Relaxed point defects in NiIrP6 (Pn-3)

Each is one defect in a periodic cell, named by the atoms that it adds and removes. Nearby atoms may have rearranged, and its site needn't be the most stable one. Unless it was free, the lattice is the bulk crystal's, which may come from another functional.

One interstitial He atom (HeIr8Ni8P48, net moment 6.7 μB), relaxed in r2SCAN with the lattice free:
65
Lattice="-7.9422 -7.9422 0 0 7.9422 7.9422 15.8844 15.8844 -15.8844" pbc="T T T"
P 10.802 11.881 -14.735
Ni 9.928 9.928 -13.898
Ni 13.898 13.898 -13.898
P 6.829 7.911 -13.059
P 11.946 14.735 -13.025
P 9.092 10.802 -11.946
P 9.092 13.025 -11.881
P 6.831 7.975 -10.763
P 11.881 14.735 -10.802
Ir 5.957 5.957 -9.928
Ni 5.957 9.927 -9.927
Ir 9.928 9.928 -9.928
Ni 9.928 13.898 -9.928
P 2.86 4.004 -9.092
P 7.91 10.763 -9.053
P 7.974 13.059 -9.055
P 5.122 9.053 -7.975
P 10.768 14.772 -7.974
P 5.122 6.831 -7.91
P 10.768 16.997 -7.911
P 2.86 3.938 -6.793
P 7.975 10.763 -6.831
P 7.911 13.059 -6.829
P 13.025 19.888 -6.793
Ni 1.985 1.985 -5.957
Ir 1.988 5.954 -5.954
Ni 5.957 5.957 -5.957
Ir 5.957 9.928 -5.957
P -1.111 -0.033 -5.122
P 4.004 6.793 -5.082
P 3.938 9.092 -5.082
P 9.055 15.916 -5.117
P 1.15 2.86 -4.004
P 6.793 13.025 -4.004
P 1.15 5.082 -3.938
P 6.793 10.802 -3.938
P 3.938 6.793 -2.86
P 4.004 9.092 -2.86
P -1.113 0.032 -2.825
P 9.053 15.852 -2.821
Ir -1.988 -1.988 -1.988
Ir 1.988 1.988 -1.988
Ni 1.985 5.957 -1.985
Ni 5.956 9.928 -1.986
P -5.082 -3.938 -1.15
P -0.032 2.825 -1.113
P 0.033 5.122 -1.111
P 5.082 11.881 -1.149
P -2.825 -1.113 0.032
He 0 0 0
P -2.825 1.113 -0.032
P 2.821 6.831 -0.033
P 2.821 9.053 0.033
P 0.032 2.825 1.113
P -0.033 5.122 1.111
P 5.082 11.947 1.15
Ir -1.988 1.988 1.988
Ir 1.985 5.957 1.985
P 1.111 7.975 2.821
P -4.004 1.15 2.86
P -1.15 5.082 3.938
P -1.15 2.86 4.004
P -3.938 1.15 5.082
P 1.113 7.911 5.117
P -2.86 3.938 6.793
